Relaxed crystal structures

K2NiMnCl6 (P4/mmm), relaxed in r2SCAN+U:
{"group": "P4/mmm", "cell": {"a": 6.952, "c": 4.935}, "sites": [["K", "2e", 0, 0.5, 0.5], ["Mn", "1a", 0, 0, 0], ["Ni", "1c", 0.5, 0.5, 0], ["Cl", "4j", 0.2558, 0.2558, 0], ["Cl", "1b", 0, 0, 0.5], ["Cl", "1d", 0.5, 0.5, 0.5]]}

K2NiMnCl6 (P4/m), relaxed in r2SCAN+U:
{"group": "P4/m", "cell": {"a": 6.844, "c": 5.03}, "sites": [["K", "2f", 0, 0.5, 0.5], ["Mn", "1a", 0, 0, 0], ["Ni", "1c", 0.5, 0.5, 0], ["Cl", "4j", 0.2097, 0.3027, 0], ["Cl", "1b", 0, 0, 0.5], ["Cl", "1d", 0.5, 0.5, 0.5]]}

K2MnPdCl6 (P4/m), relaxed in r2SCAN+U:
{"group": "P4/m", "cell": {"a": 6.943, "c": 5.062}, "sites": [["K", "2f", 0, 0.5, 0.5], ["Mn", "1a", 0, 0, 0], ["Pd", "1c", 0.5, 0.5, 0], ["Cl", "4j", 0.1988, 0.2994, 0], ["Cl", "1b", 0, 0, 0.5], ["Cl", "1d", 0.5, 0.5, 0.5]]}
